Relaxed point defects in YNb2O5N (P1)

Each is one defect in a periodic cell, named by the atoms that it adds and removes. Nearby atoms may have rearranged, and its site needn't be the most stable one. Unless it was free, the lattice is the bulk crystal's, which may come from another functional.

One interstitial O atom (N16Nb32O81Y16, charge -1, atomic moments summing to 0.7 μB), loosely relaxed in r2SCAN:
145
Lattice="-0.1206 -11.3003 0.0096 10.4336 -5.6861 0.0119 0.0152 0.0048 14.8895" pbc="T T T"
Y 7.612 -14.365 0.032
Y 2.442 -8.727 0.041
Y 5.156 -5.772 0.012
O 6.86 -10.602 1.075
O 9.36 -15.227 1.225
O 1.548 -10.519 1.208
O 9.416 -9.577 1.184
O 1.587 -4.861 1.153
O 6.851 -4.894 1.222
O 4.239 -3.944 1.197
O 6.123 -13.205 1.303
O 3.569 -12.52 1.259
O 8.783 -12.49 1.316
O 4.206 -9.606 1.285
O 0.922 -7.534 1.255
O 3.662 -6.878 1.312
O 8.872 -6.866 1.266
O 1.007 -1.903 1.273
O 6.203 -7.601 1.358
Nb 4.801 -2.666 2.436
Nb 9.91 -13.945 2.463
Nb 2.149 -11.813 2.481
Nb 9.989 -8.348 2.451
Nb 7.46 -6.17 2.499
Nb 2.227 -6.079 2.481
Nb 7.335 -11.682 2.571
Nb 4.73 -8.375 2.578
N 2.781 -7.988 3.274
O 6.1 -9.661 3.431
N 8.242 -13.509 3.522
N 8.387 -7.876 3.532
O 0.488 -6.465 3.517
N 3.127 -2.296 3.473
O 0.511 -0.829 3.504
O 5.612 -12.195 3.569
O 5.707 -6.544 3.578
N 8.461 -10.73 3.786
O 0.423 -9.263 3.816
N 3.157 -5.117 3.816
N 8.342 -5.071 3.804
O 0.558 -3.659 3.776
O 5.76 -3.691 3.796
N 2.96 -10.808 3.856
O 4.315 -8.715 4.634
Nb 7.399 -14.592 4.839
Nb 7.497 -9.014 4.793
Nb 10.019 -11.181 4.95
Nb 4.679 -11.006 4.893
Nb 9.991 -5.485 4.883
Nb 4.808 -5.45 4.946
Nb 2.282 -3.293 4.856
Nb 2.255 -9.051 4.961
O 0.919 -10.356 6.016
O 6.183 -10.321 6.018
O 6.87 -7.698 6.029
O 1.036 -4.714 6.04
O 8.793 -15.329 6.072
O 6.799 -13.324 6.109
O 4.201 -12.374 6.068
O 8.876 -9.715 6.068
O 1.614 -7.674 6.082
O 9.468 -6.733 6.14
O 6.261 -4.707 6.055
O 3.692 -3.986 6.066
O 1.626 -2.023 6.084
O 9.404 -12.421 6.169
O 4.212 -6.635 6.219
O 3.43 -9.898 6.394
Y 5.126 -8.521 7.221
Y 5.228 -2.861 7.337
Y 10.325 -14.226 7.373
Y 2.395 -11.611 7.415
Y 7.617 -11.555 7.39
Y 10.372 -8.564 7.379
Y 2.435 -5.902 7.441
Y 7.692 -5.926 7.389
O 8.581 -13.403 8.622
O 3.402 -7.791 8.599
O 8.621 -7.754 8.603
O 3.471 -2.122 8.59
N 5.974 -12.475 8.71
N 0.763 -6.819 8.712
N 6.007 -6.834 8.67
N 0.821 -1.197 8.737
O 9.011 -16.135 8.831
O 9.062 -10.47 8.818
N 1.232 -9.731 8.804
N 6.442 -9.716 8.782
O 3.874 -4.841 8.85
N 1.307 -4.083 8.787
N 6.549 -4.09 8.796
O 3.753 -10.593 8.977
Nb 7.872 -14.668 9.771
Nb 0.171 -11.162 9.811
Nb 5.433 -11.181 9.826
Nb 2.69 -9.033 9.769
Nb 7.895 -9.018 9.753
Nb 0.224 -5.505 9.802
Nb 5.49 -5.542 9.794
Nb 2.744 -3.356 9.765
O 9.59 -14.98 11.119
O 1.832 -10.838 11.116
O 7.134 -10.837 11.066
O 4.41 -9.32 11.121
O 9.654 -9.319 11.083
O 1.917 -5.186 11.075
O 7.169 -5.208 11.079
O 4.466 -3.67 11.097
O 7.06 -13.661 11.321
O 1.884 -8.004 11.323
O 7.115 -8.003 11.318
O 1.946 -2.346 11.318
O 4.49 -12.174 11.407
O 9.729 -12.195 11.383
O 4.535 -6.53 11.377
O 9.779 -6.53 11.393
Nb 5.397 -8.331 12.35
Nb 0.208 -2.671 12.333
Nb 5.345 -14.005 12.358
Nb 2.789 -11.82 12.422
Nb 8.037 -11.843 12.408
Nb 0.168 -8.326 12.352
Nb 2.841 -6.173 12.408
Nb 8.095 -6.18 12.421
O 6.563 -12.567 13.528
O 9.214 -7.64 13.547
O 1.364 -6.882 13.519
O 6.623 -6.912 13.549
O 1.43 -1.244 13.525
O 3.912 -13.286 13.552
O 9.163 -13.281 13.562
O 8.597 -10.556 13.602
O 0.741 -9.569 13.62
O 5.966 -9.599 13.595
O 3.968 -7.62 13.562
O 3.419 -4.908 13.63
O 8.655 -4.908 13.641
O 6.048 -3.95 13.609
O 0.787 -3.934 13.573
O 3.343 -10.554 13.658
Y 5.12 -11.411 14.872
Y 10.318 -11.425 14.898
Y 7.664 -8.735 14.888
Y 10.415 -5.752 14.887
Y 2.494 -3.087 14.865

One interstitial O atom (N16Nb32O81Y16, charge -3, atomic moments summing to 0.9 μB), loosely relaxed in r2SCAN:
145
Lattice="-0.1206 -11.3003 0.0096 10.4336 -5.6861 0.0119 0.0152 0.0048 14.8895" pbc="T T T"
Y 5.09 -11.379 0.023
Y 10.306 -11.427 0.044
Y 7.636 -8.737 0.021
Y 5.161 -5.778 0.032
Y 10.401 -5.748 0.013
Y 2.478 -3.115 0.016
Y 7.608 -14.347 0.053
Y 2.479 -8.727 0.133
O 6.882 -10.603 1.052
O 9.346 -15.226 1.226
O 3.54 -12.544 1.24
O 1.535 -10.521 1.21
O 4.236 -9.62 1.249
O 9.414 -9.579 1.186
O 0.861 -7.521 1.211
O 1.603 -4.896 1.171
O 6.857 -4.888 1.226
O 4.25 -3.952 1.208
O 6.101 -13.188 1.293
O 8.748 -12.485 1.314
O 3.654 -6.88 1.254
O 8.866 -6.863 1.26
O 0.98 -1.909 1.253
O 6.205 -7.59 1.36
Nb 4.798 -2.651 2.445
Nb 9.897 -13.926 2.458
Nb 2.147 -11.809 2.497
Nb 9.982 -8.347 2.454
Nb 2.255 -6.166 2.512
Nb 7.447 -6.184 2.503
Nb 7.292 -11.657 2.603
Nb 4.693 -8.356 2.634
N 2.77 -7.978 3.237
O 6.121 -9.803 3.424
N 8.202 -13.509 3.512
N 8.362 -7.894 3.505
O 0.456 -6.464 3.499
N 3.117 -2.281 3.466
O 0.497 -0.826 3.495
O 5.572 -12.244 3.568
O 5.692 -6.537 3.581
N 2.96 -10.782 3.828
N 8.475 -10.736 3.803
O 0.387 -9.245 3.817
N 8.33 -5.085 3.819
O 5.747 -3.709 3.792
O 0.55 -3.645 3.79
N 3.111 -5.1 3.867
O 4.429 -8.802 4.698
Nb 7.392 -14.604 4.833
Nb 7.481 -9.049 4.767
Nb 2.288 -3.297 4.844
Nb 9.891 -16.748 4.889
Nb 4.693 -10.963 4.896
Nb 2.339 -8.996 4.909
Nb 4.781 -5.441 4.928
Nb 10.033 -11.181 4.956
O 0.939 -10.325 6
O 6.23 -10.347 6.042
O 6.899 -7.703 6.032
O 8.795 -15.323 6.082
O 6.81 -13.322 6.107
O 4.197 -12.361 6.079
O 8.882 -9.715 6.07
O 1.62 -7.648 6.065
O 9.492 -6.711 6.135
O 1.032 -4.696 6.061
O 6.247 -4.69 6.061
O 3.684 -3.977 6.089
O 1.629 -2.02 6.085
O 9.408 -12.423 6.174
O 4.217 -6.638 6.218
O 3.438 -9.887 6.419
Y 5.145 -8.516 7.187
Y 5.11 -14.14 7.324
Y -0.072 -8.528 7.32
Y 2.401 -11.608 7.388
Y 7.632 -11.558 7.384
Y 10.378 -8.553 7.354
Y 2.441 -5.902 7.419
Y 7.689 -5.927 7.357
O 8.602 -13.421 8.615
O 3.414 -7.802 8.598
O 8.624 -7.763 8.598
O 3.475 -2.127 8.594
N 5.986 -12.469 8.708
N 0.775 -6.812 8.704
N 6.011 -6.823 8.657
N 0.825 -1.191 8.728
O 8.994 -16.165 8.846
O 9.057 -10.487 8.832
N 1.223 -9.72 8.807
N 6.435 -9.704 8.791
N 1.298 -4.071 8.791
N 6.541 -4.073 8.8
O 3.862 -4.857 8.86
O 3.741 -10.618 8.994
Nb 7.88 -14.674 9.767
Nb 0.175 -11.162 9.807
Nb 5.438 -11.18 9.825
Nb 2.695 -9.04 9.763
Nb 7.9 -9.022 9.752
Nb 0.232 -5.509 9.802
Nb 5.496 -5.538 9.787
Nb 2.744 -3.361 9.764
O 9.6 -14.979 11.125
O 1.833 -10.844 11.116
O 7.137 -10.839 11.068
O 4.417 -9.321 11.114
O 9.662 -9.318 11.087
O 1.925 -5.188 11.071
O 7.173 -5.211 11.079
O 4.475 -3.667 11.097
O 7.062 -13.666 11.318
O 1.889 -8.008 11.317
O 7.119 -8 11.311
O 1.943 -2.353 11.316
O 4.493 -12.172 11.409
O 9.728 -12.196 11.376
O 4.54 -6.527 11.368
O 9.781 -6.531 11.392
Nb 5.396 -8.327 12.347
Nb 0.211 -2.67 12.344
Nb 5.344 -13.998 12.365
Nb 2.79 -11.822 12.43
Nb 8.039 -11.843 12.417
Nb 0.179 -8.326 12.365
Nb 2.843 -6.177 12.414
Nb 8.098 -6.181 12.424
O 3.889 -13.303 13.541
O 6.55 -12.552 13.522
O 3.954 -7.632 13.542
O 9.203 -7.646 13.544
O 1.345 -6.855 13.495
O 6.615 -6.904 13.541
O 1.415 -1.232 13.517
O 9.149 -13.29 13.555
O 8.606 -10.553 13.597
O 0.751 -9.557 13.634
O 5.974 -9.593 13.585
O 3.428 -4.912 13.63
O 8.656 -4.907 13.64
O 0.792 -3.929 13.585
O 6.053 -3.94 13.616
O 3.339 -10.551 13.652

One interstitial N atom (N17Nb32O80Y16, charge +3), loosely relaxed in r2SCAN:
145
Lattice="-0.1206 -11.3003 0.0096 10.4336 -5.6861 0.0119 0.0152 0.0048 14.8895" pbc="T T T"
Y 7.614 -14.385 0.024
Y 5.094 -11.396 0.041
Y 2.402 -8.726 0.009
Y 7.657 -8.744 0.04
Y 5.14 -5.766 0.024
Y 10.384 -5.729 0.048
Y 2.501 -3.091 0.026
O 9.361 -15.246 1.225
O 1.544 -10.508 1.224
O 6.791 -10.533 1.249
O 4.149 -9.599 1.219
O 9.421 -9.62 1.213
O 1.6 -4.872 1.213
O 6.85 -4.891 1.225
O 4.231 -3.948 1.21
O 6.123 -13.214 1.292
O 3.553 -12.541 1.258
O 8.804 -12.539 1.282
O 6.172 -7.582 1.305
O 0.933 -7.54 1.292
O 3.608 -6.881 1.29
O 8.872 -6.902 1.278
O 0.997 -1.903 1.262
Nb 9.996 -8.358 2.442
Nb 4.807 -2.672 2.427
Nb 9.929 -13.986 2.465
Nb 2.184 -11.768 2.508
Nb 7.423 -11.787 2.536
Nb 4.726 -8.344 2.458
Nb 7.478 -6.159 2.496
Nb 2.227 -6.119 2.516
N 8.282 -13.57 3.54
N 8.362 -7.927 3.538
O 5.746 -6.534 3.544
N 3.181 -2.23 3.524
O 0.571 -0.86 3.51
O 5.681 -12.176 3.554
N 3.097 -7.885 3.566
O 0.499 -6.493 3.564
N 8.34 -10.75 3.833
N 3.072 -10.708 3.81
O 0.458 -9.305 3.819
O 5.725 -9.333 3.793
N 3.151 -5.062 3.809
N 8.391 -5.088 3.771
O 0.546 -3.668 3.799
O 5.761 -3.708 3.786
Nb 7.367 -14.649 4.819
Nb 2.281 -3.306 4.816
Nb 4.703 -11.185 4.93
Nb 2.205 -8.961 4.858
Nb 7.46 -8.983 4.859
Nb 10 -5.577 4.873
Nb 4.802 -5.514 4.885
Nb 9.964 -11.18 4.952
O 0.893 -10.434 6.03
O 6.173 -10.436 6.009
O 6.227 -4.777 6.029
O 8.721 -15.471 6.072
O 6.78 -13.394 6.112
O 3.579 -9.746 6.103
O 8.85 -9.748 6.102
O 6.807 -7.746 6.142
O 4.244 -6.781 6.139
O 9.441 -6.839 6.089
O 1 -4.738 6.067
O 3.653 -4.089 6.103
O 1.678 -2.048 6.096
O 9.433 -12.474 6.164
O 4.157 -12.443 6.165
O 1.591 -7.738 6.199
Y 10.234 -14.439 7.224
Y 5.09 -8.614 7.346
Y 2.586 -5.838 7.263
Y -0.013 -2.901 7.316
Y 2.384 -11.585 7.389
Y 7.632 -11.616 7.368
Y 7.717 -5.976 7.39
Y 5.222 -2.957 7.364
O 8.715 -7.763 8.526
O 8.634 -13.448 8.556
N 0.843 -6.693 8.648
O 3.468 -2.144 8.644
N 6.493 -9.855 8.668
O 3.355 -7.731 8.664
N 0.825 -1.145 8.708
O 9.018 -16.106 8.812
N 6.075 -12.636 8.809
O 3.87 -10.53 8.836
O 9.077 -10.48 8.844
N 1.257 -9.676 8.806
N 6.566 -4.24 8.757
O 3.926 -4.9 8.851
N 1.293 -4.109 8.88
N 6.228 -7.112 8.973
N 0.386 -7.393 9.41
Nb 7.805 -14.621 9.74
Nb 7.621 -8.731 9.664
Nb 5.497 -11.246 9.8
Nb 0.164 -11.13 9.802
Nb 2.765 -9.086 9.803
Nb 5.518 -5.627 9.828
Nb 2.815 -3.37 9.842
Nb -0.03 -4.893 10.152
O 9.52 -14.893 11.085
O 1.874 -10.828 11.077
O 7.13 -10.765 11.062
O 4.476 -9.356 11.118
O 9.656 -9.092 11.059
O 1.846 -5.153 11.132
O 7.095 -5.144 11.121
O 4.482 -3.721 11.088
O 7.05 -13.637 11.332
O 1.901 -8.005 11.304
O 1.982 -2.316 11.32
O 4.511 -12.187 11.363
O 9.744 -12.028 11.404
O 7.108 -7.955 11.422
O 4.522 -6.532 11.386
O 9.755 -6.45 11.418
Nb 0.145 -8.308 12.339
Nb 5.347 -14.02 12.372
Nb 2.858 -11.797 12.377
Nb 7.969 -11.799 12.44
Nb 5.381 -8.353 12.424
Nb 2.829 -6.174 12.408
Nb 8.053 -6.129 12.442
Nb 0.272 -2.462 12.494
O 3.888 -13.298 13.515
O 9.136 -13.248 13.511
O 6.519 -12.551 13.534
O 1.348 -6.891 13.514
O 1.432 -1.181 13.523
O 3.366 -10.546 13.625
O 8.575 -10.539 13.635
O 0.71 -9.571 13.571
O 3.953 -7.624 13.571
O 9.21 -7.578 13.599
O 6.609 -6.899 13.575
O 3.384 -4.913 13.636
O 6.036 -3.954 13.62
O 0.754 -3.874 13.576
O 5.98 -9.611 13.651
O 8.637 -4.88 13.665
Y 10.341 -11.425 14.9

One interstitial N atom (N17Nb32O80Y16, charge -3), loosely relaxed in r2SCAN:
145
Lattice="-0.1206 -11.3003 0.0096 10.4336 -5.6861 0.0119 0.0152 0.0048 14.8895" pbc="T T T"
Y 2.406 -8.731 0.008
O 6.751 -10.562 1.199
O 4.166 -9.59 1.197
O 9.398 -9.617 1.215
O 1.571 -4.884 1.202
O 6.819 -4.897 1.233
O 4.185 -3.926 1.207
O 9.321 -15.267 1.257
O 6.125 -13.251 1.326
O 3.568 -12.496 1.298
O 8.805 -12.527 1.282
O 1.532 -10.527 1.25
O 0.928 -7.555 1.307
O 6.185 -7.583 1.307
O 8.868 -6.872 1.302
O 3.621 -6.838 1.286
O 0.985 -1.914 1.285
Nb 4.716 -8.318 2.427
Nb 4.776 -2.662 2.429
Nb 9.895 -13.985 2.452
Nb 2.148 -11.786 2.535
Nb 7.389 -11.779 2.518
Nb 9.949 -8.347 2.45
Nb 2.2 -6.106 2.521
Nb 7.459 -6.135 2.531
N 8.25 -13.558 3.54
N 3.06 -7.885 3.503
N 8.31 -7.923 3.534
N 3.13 -2.246 3.542
O 5.648 -12.121 3.553
O 0.464 -6.467 3.566
O 5.706 -6.481 3.564
O 0.514 -0.834 3.558
N 3.038 -10.714 3.803
N 8.307 -10.735 3.807
O 0.422 -9.297 3.803
O 5.698 -9.297 3.784
N 3.109 -5.06 3.811
N 8.365 -5.09 3.828
O 5.748 -3.655 3.799
O 0.506 -3.636 3.796
Nb 2.19 -8.936 4.841
Nb 7.377 -14.621 4.858
Nb 4.688 -11.106 4.938
Nb 7.425 -8.962 4.891
Nb 4.732 -5.485 4.946
Nb 2.24 -3.286 4.881
Nb 9.932 -11.154 4.969
Nb 10.013 -5.512 4.967
O 3.692 -9.553 5.938
O 0.971 -10.424 6.023
O 6.221 -10.431 6.008
O 1.011 -4.764 6.023
O 6.239 -4.765 6.035
O 3.689 -3.987 6.045
O 8.801 -15.335 6.083
O 6.753 -13.363 6.13
O 4.113 -12.357 6.15
O 8.873 -9.66 6.075
O 1.531 -7.714 6.128
O 6.802 -7.701 6.134
O 9.339 -12.401 6.18
O 4.146 -6.718 6.181
O 9.427 -6.75 6.201
O 1.592 -2.047 6.153
Y 10.295 -14.254 7.421
Y 5.208 -2.926 7.377
Y 2.387 -11.606 7.544
Y 7.557 -11.573 7.487
Y 10.344 -8.567 7.466
Y 5.047 -8.516 7.483
Y 2.395 -5.984 7.514
Y 7.645 -5.932 7.47
O 4.032 -10.233 8.456
O 3.449 -2.159 8.471
O 8.528 -13.386 8.628
N 1.256 -9.828 8.725
O 3.281 -7.764 8.75
O 8.609 -7.742 8.667
N 0.665 -6.839 8.723
O 9.015 -16.099 8.828
N 5.878 -12.51 8.796
O 9.088 -10.446 8.805
N 6.518 -9.767 8.829
N 5.977 -6.823 8.764
O 3.853 -4.77 8.819
N 1.301 -4.141 8.756
N 6.551 -4.127 8.794
N 0.909 -1.281 8.933
Nb 2.631 -3.245 9.728
Nb 7.826 -14.628 9.809
Nb 2.693 -9.282 9.839
Nb 7.909 -9.039 9.827
Nb 0.195 -5.521 9.833
Nb 5.41 -5.488 9.814
Nb 5.309 -11.169 9.865
Nb 0.151 -11.126 9.871
O 3.201 -11.358 10.211
O 9.438 -14.982 11.101
O 7.19 -10.893 11.068
O 4.539 -9.252 11.067
O 9.699 -9.33 11.106
O 7.087 -5.176 11.122
O 1.913 -5.103 11.076
O 4.399 -3.549 11.053
O 7.029 -13.659 11.349
O 1.963 -7.887 11.276
O 9.781 -12.256 11.392
N 1.395 -10.37 11.421
O 7.132 -7.997 11.375
O 9.673 -6.573 11.376
O 4.554 -6.46 11.442
O 1.949 -2.287 11.365
O 4.793 -12.051 11.73
Nb 2.737 -11.676 12.21
Nb 0.305 -8.509 12.252
Nb 5.267 -13.95 12.383
Nb 8.069 -11.932 12.424
Nb 5.398 -8.306 12.409
Nb 2.807 -6.167 12.36
Nb 8.045 -6.174 12.405
Nb 0.199 -2.628 12.385
O 9.185 -13.37 13.499
O 1.371 -6.949 13.501
O 1.373 -1.179 13.461
O 3.86 -13.265 13.587
O 6.631 -12.62 13.63
O 8.596 -10.617 13.639
O 3.299 -10.514 13.586
O 5.979 -9.609 13.62
O 9.191 -7.653 13.585
O 3.97 -7.608 13.58
O 6.605 -6.916 13.578
O 3.346 -4.913 13.643
O 0.76 -3.924 13.613
O 6.003 -3.941 13.629
O 8.641 -4.943 13.659
O 0.657 -9.508 13.807
Y 7.629 -14.395 14.848
Y 10.352 -11.48 14.845
Y 5.058 -11.426 14.785
Y 2.465 -3.057 14.849
Y 7.669 -8.775 14.893
Y 10.42 -5.769 14.885
Y 5.137 -5.723 14.871

One interstitial N atom (N17Nb32O80Y16, charge +2, atomic moments summing to 0.8 μB), loosely relaxed in r2SCAN:
145
Lattice="-0.1206 -11.3003 0.0096 10.4336 -5.6861 0.0119 0.0152 0.0048 14.8895" pbc="T T T"
Y 7.686 -8.744 0.014
Y 5.153 -5.73 0.016
O 9.346 -15.255 1.209
O 1.54 -10.513 1.201
O 6.782 -10.527 1.219
O 4.159 -9.591 1.186
O 9.421 -9.603 1.207
O 3.622 -6.875 1.25
O 1.607 -4.865 1.192
O 6.85 -4.87 1.217
O 4.227 -3.93 1.192
O 6.118 -13.208 1.295
O 3.554 -12.514 1.261
O 8.799 -12.53 1.286
O 0.929 -7.557 1.273
O 6.182 -7.565 1.266
O 8.861 -6.884 1.251
O 0.991 -1.888 1.253
Nb 9.909 -13.99 2.443
Nb 4.736 -8.33 2.416
Nb 9.981 -8.317 2.417
Nb 4.79 -2.667 2.429
Nb 2.165 -11.758 2.507
Nb 7.404 -11.78 2.515
Nb 2.23 -6.128 2.476
Nb 7.481 -6.126 2.506
N 8.272 -13.548 3.548
N 3.105 -7.888 3.514
N 8.347 -7.894 3.52
O 0.483 -6.487 3.508
O 5.74 -6.51 3.515
N 3.134 -2.241 3.494
O 0.54 -0.829 3.52
O 5.671 -12.147 3.556
N 3.078 -10.71 3.794
N 8.317 -10.715 3.805
O 0.467 -9.296 3.774
O 5.713 -9.317 3.79
N 3.128 -5.057 3.76
N 8.37 -5.063 3.799
O 0.503 -3.662 3.765
O 5.752 -3.659 3.801
Nb 7.439 -8.952 4.822
Nb 2.203 -8.945 4.833
Nb 2.227 -3.298 4.796
Nb 7.376 -14.605 4.856
Nb 4.694 -11.153 4.928
Nb 9.97 -11.152 4.871
Nb 4.738 -5.541 4.872
Nb 10.003 -5.519 4.917
O 0.915 -10.384 6.012
O 6.19 -4.778 6.013
O 0.952 -4.718 6.017
O 3.583 -4.117 6.042
O 8.76 -15.376 6.086
O 4.11 -12.452 6.095
O 9.394 -12.424 6.099
O 6.16 -10.405 6.059
O 3.586 -9.708 6.082
O 8.81 -9.738 6.099
O 1.559 -7.686 6.086
O 6.825 -7.705 6.104
O 4.179 -6.794 6.1
O 9.433 -6.784 6.13
O 1.635 -2.04 6.078
O 6.752 -13.379 6.182
Y 5.087 -3.083 7.228
Y 10.288 -14.224 7.346
Y 7.747 -11.491 7.275
Y 2.37 -11.555 7.377
Y 5.13 -8.55 7.352
Y 10.388 -8.583 7.357
Y 2.424 -5.914 7.373
Y 7.683 -5.909 7.384
N 5.555 -12.412 8.517
O 8.556 -13.345 8.596
O 3.409 -7.681 8.579
O 8.647 -7.738 8.635
O 3.477 -2.085 8.582
N 1.237 -9.721 8.725
N 6.038 -6.85 8.725
N 0.83 -1.165 8.688
O 9.017 -16.083 8.82
O 9.097 -10.465 8.817
O 3.808 -10.35 8.83
N 6.526 -9.822 8.82
N 0.801 -6.872 8.753
O 3.92 -4.786 8.766
N 1.33 -4.096 8.767
N 6.551 -4.059 8.774
N 6.293 -12.719 9.377
Nb 2.578 -8.889 9.713
Nb 2.75 -3.342 9.746
Nb 7.875 -14.634 9.773
Nb 0.186 -11.141 9.782
Nb 7.991 -8.978 9.812
Nb 0.249 -5.52 9.798
Nb 5.487 -5.52 9.792
Nb 5.31 -10.762 10.036
O 1.898 -10.795 11.027
O 4.489 -9.255 11.045
O 9.615 -14.962 11.085
O 9.652 -9.302 11.063
O 1.919 -5.15 11.066
O 7.168 -5.183 11.057
O 4.49 -3.631 11.065
O 7.086 -10.735 11.197
O 4.504 -12.135 11.328
O 1.878 -7.967 11.336
O 7.159 -7.965 11.313
O 1.944 -2.324 11.289
O 9.707 -12.166 11.381
O 4.526 -6.501 11.37
O 9.805 -6.509 11.36
O 7.16 -13.73 11.466
Nb 0.228 -2.66 12.34
Nb 5.359 -13.995 12.369
Nb 2.77 -11.812 12.384
Nb 8.031 -11.833 12.435
Nb 0.142 -8.312 12.359
Nb 5.444 -8.224 12.441
Nb 8.131 -6.153 12.368
Nb 2.833 -6.139 12.401
O 3.905 -13.248 13.514
O 6.539 -12.541 13.546
O 9.213 -7.634 13.516
O 1.377 -6.884 13.522
O 6.613 -6.883 13.508
O 1.416 -1.229 13.488
O 9.178 -13.271 13.58
O 3.352 -10.539 13.586
O 0.729 -9.588 13.583
O 5.964 -9.56 13.604
O 3.972 -7.601 13.553
O 3.408 -4.882 13.623
O 8.652 -4.901 13.617
O 6.017 -3.951 13.616
O 0.792 -3.928 13.57
O 8.592 -10.571 13.665
Y 7.616 -14.38 14.894
Y 5.094 -11.4 14.893
Y 10.354 -11.427 14.895
Y 2.417 -8.727 14.88
Y 10.414 -5.755 14.882
Y 2.5 -3.064 14.872

One interstitial N atom (N17Nb32O80Y16, charge -2, atomic moments summing to 1 μB), loosely relaxed in r2SCAN:
145
Lattice="-0.1206 -11.3003 0.0096 10.4336 -5.6861 0.0119 0.0152 0.0048 14.8895" pbc="T T T"
Y 7.599 -14.386 0.022
Y 5.088 -11.394 0.024
Y 2.439 -8.737 0.092
O 4.225 -9.609 1.144
O 9.352 -15.257 1.204
O 3.523 -12.525 1.248
O 6.821 -10.562 1.196
O 1.523 -10.501 1.224
O 9.427 -9.607 1.19
O 0.84 -7.509 1.185
O 8.88 -6.898 1.237
O 1.597 -4.89 1.19
O 6.857 -4.885 1.182
O 4.222 -3.928 1.173
O 1.001 -1.906 1.249
O 6.094 -13.216 1.278
O 8.761 -12.539 1.253
O 6.202 -7.594 1.268
O 3.673 -6.801 1.281
Nb 9.915 -13.973 2.432
Nb 4.747 -8.304 2.45
Nb 9.995 -8.335 2.432
Nb 4.771 -2.665 2.429
Nb 2.162 -11.772 2.533
Nb 7.395 -11.799 2.542
Nb 2.233 -6.116 2.515
Nb 7.504 -6.132 2.492
N 2.622 -8.126 3.029
N 8.229 -13.58 3.483
N 8.349 -7.917 3.502
O 0.461 -6.468 3.526
O 5.814 -6.496 3.516
N 3.159 -2.166 3.536
O 0.495 -0.839 3.477
O 5.652 -12.169 3.55
O 5.738 -3.702 3.749
N 3.07 -10.679 3.805
N 8.337 -10.738 3.806
O 5.756 -9.412 3.75
O 0.329 -9.311 3.838
N 8.383 -5.075 3.776
N 3.113 -4.929 3.763
O 0.532 -3.642 3.784
N 3.568 -7.622 3.993
Nb 7.347 -14.662 4.823
Nb 7.448 -8.984 4.806
Nb 2.275 -3.273 4.828
Nb 9.962 -11.157 4.943
Nb 4.694 -11.127 4.935
Nb 2.163 -8.997 4.851
Nb 4.661 -5.6 4.857
Nb 10.007 -5.492 4.921
O 6.211 -4.8 5.946
O 0.978 -10.353 6.011
O 6.182 -10.418 6.036
O 0.975 -4.701 6.042
O 8.757 -15.377 6.086
O 6.763 -13.39 6.103
O 4.144 -12.429 6.129
O 9.37 -12.43 6.141
O 3.614 -9.731 6.127
O 8.838 -9.714 6.075
O 1.563 -7.652 6.086
O 6.809 -7.731 6.084
O 3.633 -4.06 6.064
O 1.632 -2.007 6.109
O 9.449 -6.766 6.153
O 4.223 -6.676 6.305
Y 10.325 -14.23 7.342
Y 7.656 -5.928 7.344
Y 5.188 -2.957 7.324
Y 2.39 -11.56 7.39
Y 7.613 -11.591 7.391
Y 5.127 -8.562 7.358
Y 10.382 -8.565 7.351
Y 2.418 -5.901 7.406
O 8.579 -13.421 8.611
O 8.641 -7.759 8.609
O 3.39 -7.743 8.648
O 3.463 -2.1 8.597
N 5.952 -12.519 8.701
N 6.04 -6.87 8.724
N 0.749 -6.834 8.706
N 0.844 -1.188 8.708
O 9.017 -16.151 8.816
O 3.833 -10.486 8.836
O 9.075 -10.491 8.815
N 6.5 -9.771 8.776
N 1.254 -9.739 8.774
O 3.904 -4.818 8.815
N 1.314 -4.087 8.78
N 6.568 -4.125 8.758
Nb 7.875 -14.691 9.755
Nb 0.18 -11.167 9.789
Nb 5.436 -11.204 9.796
Nb 2.688 -9.025 9.771
Nb 7.926 -9.021 9.753
Nb 5.498 -5.55 9.797
Nb 0.231 -5.516 9.795
Nb 2.753 -3.36 9.75
O 9.603 -14.988 11.097
O 7.12 -10.873 11.062
O 1.862 -10.846 11.074
O 4.414 -9.334 11.098
O 9.656 -9.337 11.079
O 1.932 -5.197 11.061
O 7.18 -5.214 11.066
O 4.476 -3.676 11.084
O 7.065 -13.679 11.307
O 1.883 -8.012 11.314
O 7.124 -8.029 11.314
O 1.946 -2.359 11.306
O 4.483 -12.183 11.373
O 9.731 -12.199 11.38
O 4.544 -6.534 11.371
O 9.793 -6.546 11.372
Nb 5.343 -13.998 12.346
Nb 0.216 -2.681 12.325
Nb 8.034 -11.856 12.406
Nb 2.792 -11.828 12.41
Nb 5.396 -8.35 12.35
Nb 0.165 -8.337 12.352
Nb 2.845 -6.183 12.404
Nb 8.103 -6.2 12.408
O 3.899 -13.295 13.531
O 9.145 -13.313 13.537
O 6.55 -12.567 13.519
O 9.208 -7.663 13.524
O 3.96 -7.64 13.543
O 1.35 -6.876 13.49
O 6.616 -6.916 13.513
O 1.421 -1.244 13.502
O 3.34 -10.559 13.626
O 8.592 -10.577 13.614
O 0.749 -9.58 13.608
O 5.988 -9.616 13.582
O 3.414 -4.91 13.617
O 8.665 -4.929 13.624
O 6.048 -3.954 13.585
O 0.79 -3.938 13.576
Y 10.34 -11.426 14.895
Y 7.68 -8.758 14.893
Y 10.433 -5.763 14.898
Y 5.186 -5.747 14.881
Y 2.491 -3.083 14.878
